Relaxed structures: Cmcm TlI(001) on Cmcm InVO4(010)

4 cells of TlI(001) on 3 of InVO4(010), with [1-10] along [001]; the film is strained by +0.7% and −3.9% in the plane and +1.1% along its normal. The learned potential PET-MAD placed the film on the substrate, for up to three pairs of terminations. DFT then relaxed up to 6 Å on each side of the interface, with the rest of the substrate held and the rest of the film rigid, and the same atoms of each slab alone.

The interface (28 I, 30 In, 120 O, 28 Tl and 30 V atoms), relaxed in r2SCAN+rVV10:
236
Lattice="0 6.6208 0 -17.2531 0 0 0 0 53.76" pbc="T T F"
O -14.371 3.614 7.28
O -8.62 3.614 7.28
O -2.869 3.614 7.28
O -14.369 6.29 7.255
O -8.618 6.29 7.255
O -2.867 6.29 7.255
V -14.38 4.961 8.162
V -8.63 4.961 8.162
V -2.878 4.961 8.162
O -15.946 4.968 9.181
O -12.832 4.967 9.204
O -10.195 4.968 9.181
O -7.081 4.967 9.204
O -4.444 4.968 9.181
O -1.33 4.967 9.204
O -15.913 1.654 9.545
O -12.857 1.655 9.542
O -10.162 1.654 9.545
O -7.106 1.655 9.542
O -4.411 1.654 9.545
O -1.355 1.655 9.542
In -11.51 3.351 9.494
In -5.759 3.351 9.494
In -0.008 3.351 9.494
In -11.512 6.582 9.492
In -5.761 6.582 9.492
In -0.01 6.582 9.492
V -14.384 1.656 10.501
V -8.633 1.656 10.501
V -2.882 1.656 10.501
O -14.38 0.321 11.483
O -8.629 0.321 11.483
O -2.878 0.321 11.483
O -14.382 2.993 11.482
O -8.631 2.993 11.482
O -2.88 2.993 11.482
O -17.251 3.579 11.599
O -11.5 3.579 11.599
O -5.749 3.579 11.599
O -11.501 6.355 11.598
O -5.75 6.355 11.598
O 0.001 6.355 11.598
V -11.502 4.967 12.503
V -5.75 4.967 12.503
V 0.001 4.967 12.503
O -15.777 4.966 13.456
O -12.978 4.966 13.456
O -10.026 4.966 13.456
O -7.227 4.966 13.456
O -4.275 4.966 13.456
O -1.476 4.966 13.456
In -14.378 0 13.639
In -8.627 0 13.639
In -2.876 0 13.639
In -14.378 3.31 13.639
In -8.627 3.31 13.639
In -2.876 3.31 13.639
O -15.777 1.655 13.822
O -12.978 1.655 13.822
O -10.026 1.655 13.822
O -7.227 1.655 13.822
O -4.275 1.655 13.822
O -1.476 1.655 13.822
V -11.502 1.655 14.801
V -5.751 1.655 14.801
V 0 1.655 14.801
O -11.502 0.284 15.748
O -5.751 0.284 15.748
O 0 0.284 15.748
O -11.502 3.027 15.748
O -5.751 3.027 15.748
O 0 3.027 15.748
O -14.378 3.594 15.752
O -8.627 3.594 15.752
O -2.876 3.594 15.752
O -14.378 6.337 15.752
O -8.627 6.337 15.752
O -2.876 6.337 15.752
V -14.378 4.966 16.7
V -8.627 4.966 16.7
V -2.876 4.966 16.7
O -15.853 4.966 17.679
O -12.902 4.966 17.679
O -10.102 4.966 17.679
O -7.151 4.966 17.679
O -4.351 4.966 17.679
O -1.4 4.966 17.679
In -11.502 0 17.862
In -5.751 0 17.862
In 0 0 17.862
In -11.502 3.31 17.862
In -5.751 3.31 17.862
In 0 3.31 17.862
O -15.853 1.655 18.045
O -12.902 1.655 18.045
O -10.102 1.655 18.045
O -7.151 1.655 18.045
O -4.351 1.655 18.045
O -1.4 1.655 18.045
V -14.378 1.655 19.024
V -8.627 1.655 19.024
V -2.876 1.655 19.024
O -14.378 0.284 19.972
O -8.627 0.284 19.972
O -2.876 0.284 19.972
O -14.378 3.027 19.972
O -8.627 3.027 19.972
O -2.876 3.027 19.972
O -11.502 3.594 19.976
O -5.751 3.594 19.976
O 0 3.594 19.976
O -11.502 6.337 19.976
O -5.751 6.337 19.976
O 0 6.337 19.976
V -11.502 4.966 20.923
V -5.751 4.966 20.923
V 0 4.966 20.923
O -15.777 4.966 21.902
O -12.978 4.966 21.902
O -10.026 4.966 21.902
O -7.227 4.966 21.902
O -4.275 4.966 21.902
O -1.476 4.966 21.902
In -14.378 0 22.085
In -8.627 0 22.085
In -2.876 0 22.085
In -14.378 3.31 22.085
In -8.627 3.31 22.085
In -2.876 3.31 22.085
O -15.777 1.655 22.268
O -12.978 1.655 22.268
O -10.026 1.655 22.268
O -7.227 1.655 22.268
O -4.275 1.655 22.268
O -1.476 1.655 22.268
V -0.003 1.668 23.209
V -11.499 1.688 23.27
V -5.753 1.667 23.258
O -0.057 0.29 24.134
O -5.724 3.091 24.115
O -0.033 3.077 24.093
O -11.509 3.072 24.178
O -8.583 3.63 24.18
O -2.83 3.634 24.225
O -14.452 3.67 24.203
O -2.841 6.333 24.228
O -14.451 6.391 24.191
O -8.553 6.373 24.184
O -11.49 0.376 24.279
O -5.733 0.392 24.315
V -14.419 5.037 25.146
V -8.578 5 25.119
V -2.836 4.983 25.188
O -10.088 5.032 25.997
O -12.913 5.064 26
O -7.09 4.964 26.116
O -4.323 4.968 26.133
In -0.024 0.083 26.227
In -17.169 3.342 26.168
In -5.704 3.328 26.21
O -15.908 5.05 26.204
O -1.348 4.99 26.23
O -15.883 1.662 26.271
In -11.507 3.429 26.32
In -11.452 0.125 26.426
In -5.754 0.032 26.477
O -4.351 1.696 26.619
O -12.842 1.784 26.593
O -10.136 1.842 26.633
O -1.282 1.776 26.642
O -7.023 1.773 26.698
V -14.458 1.762 27.414
V -8.612 1.633 27.608
V -2.832 1.641 27.614
O -8.684 0.086 28.106
O -14.737 3.175 28.202
O -2.787 0.197 28.33
O -14.547 0.428 28.336
O -2.993 2.857 28.733
I -11.527 5.16 28.807
O -8.62 2.565 28.951
I -5.73 5.519 29.171
Tl -1.588 4.51 29.978
Tl -14.672 5.006 30.011
Tl -5.269 2.273 30.209
I -17.226 1.423 30.334
Tl -9.441 0.584 30.625
I -12.533 2.2 30.677
I -3.22 3.352 32.701
Tl -14.887 1.467 32.877
Tl -1.657 0.228 33.007
I -7.187 1.598 33.044
Tl -10.682 3.029 33.225
I -16.18 4.63 33.211
Tl -6.284 5.057 33.285
I -11.658 6.077 33.321
Tl -9.693 0.879 35.76
I -17.181 1.145 35.762
Tl -5.379 2.534 35.76
I -12.868 2.801 35.762
Tl -1.066 4.189 35.76
I -8.554 4.456 35.762
Tl -14.006 5.844 35.76
I -4.241 6.111 35.762
I -7.391 1.346 38.395
Tl -14.88 1.609 38.396
I -3.078 3.001 38.395
Tl -10.567 3.265 38.396
I -16.017 4.656 38.395
Tl -6.254 4.92 38.396
I -11.704 6.312 38.395
Tl -1.941 6.575 38.396
Tl -9.693 0.879 41.03
I -17.181 1.145 41.032
Tl -5.379 2.534 41.03
I -12.868 2.801 41.032
Tl -1.066 4.189 41.03
I -8.554 4.456 41.032
Tl -14.006 5.844 41.03
I -4.241 6.111 41.032
I -7.374 1.306 43.699
Tl -14.875 1.577 43.746
I -3.061 2.961 43.699
Tl -10.561 3.232 43.746
I -16 4.616 43.699
Tl -6.248 4.887 43.746
I -11.687 6.271 43.699
Tl -1.935 6.543 43.746
Tl -9.666 0.833 46.256
Tl -5.353 2.489 46.256
Tl -1.04 4.144 46.256
Tl -13.98 5.799 46.256
I -17.124 0.973 46.353
I -12.811 2.628 46.353
I -8.498 4.283 46.353
I -4.184 5.939 46.353

The strained slab of Cmcm TlI(001) alone (28 I and 28 Tl atoms), relaxed in r2SCAN+rVV10:
56
Lattice="0 6.6208 0 -17.2531 0 0 0 0 30.24" pbc="T T F"
I -17.138 1.047 7.159
I -12.821 2.704 7.159
I -8.509 4.36 7.159
I -4.195 6.017 7.157
Tl -9.681 0.917 7.268
Tl -5.363 2.571 7.268
Tl -1.051 4.228 7.266
Tl -13.989 5.883 7.268
Tl -1.947 0.003 9.783
I -7.383 1.387 9.821
Tl -14.887 1.659 9.781
I -3.067 3.041 9.821
Tl -10.575 3.315 9.782
I -16.009 4.698 9.822
Tl -6.261 4.969 9.78
I -11.697 6.353 9.823
Tl -9.701 0.957 12.49
I -17.19 1.224 12.492
Tl -5.388 2.612 12.49
I -12.876 2.879 12.492
Tl -1.075 4.268 12.49
I -8.563 4.534 12.492
Tl -14.015 5.923 12.49
I -4.25 6.189 12.492
Tl -1.95 0.033 15.126
I -7.4 1.424 15.125
Tl -14.889 1.688 15.126
I -3.086 3.08 15.125
Tl -10.576 3.343 15.126
I -16.026 4.735 15.125
Tl -6.263 4.998 15.126
I -11.713 6.39 15.125
Tl -9.701 0.957 17.76
I -17.19 1.224 17.762
Tl -5.388 2.612 17.76
I -12.876 2.879 17.762
Tl -1.075 4.268 17.76
I -8.563 4.534 17.762
Tl -14.015 5.923 17.76
I -4.25 6.189 17.762
I -7.383 1.384 20.429
I -3.069 3.039 20.429
I -16.009 4.695 20.429
I -11.696 6.35 20.429
Tl -1.944 0 20.477
Tl -14.883 1.655 20.477
Tl -10.57 3.311 20.477
Tl -6.257 4.966 20.477
Tl -9.675 0.912 22.986
Tl -5.362 2.567 22.986
Tl -1.049 4.222 22.986
Tl -13.988 5.877 22.986
I -17.133 1.051 23.083
I -12.82 2.707 23.083
I -8.506 4.362 23.083
I -4.193 6.017 23.083
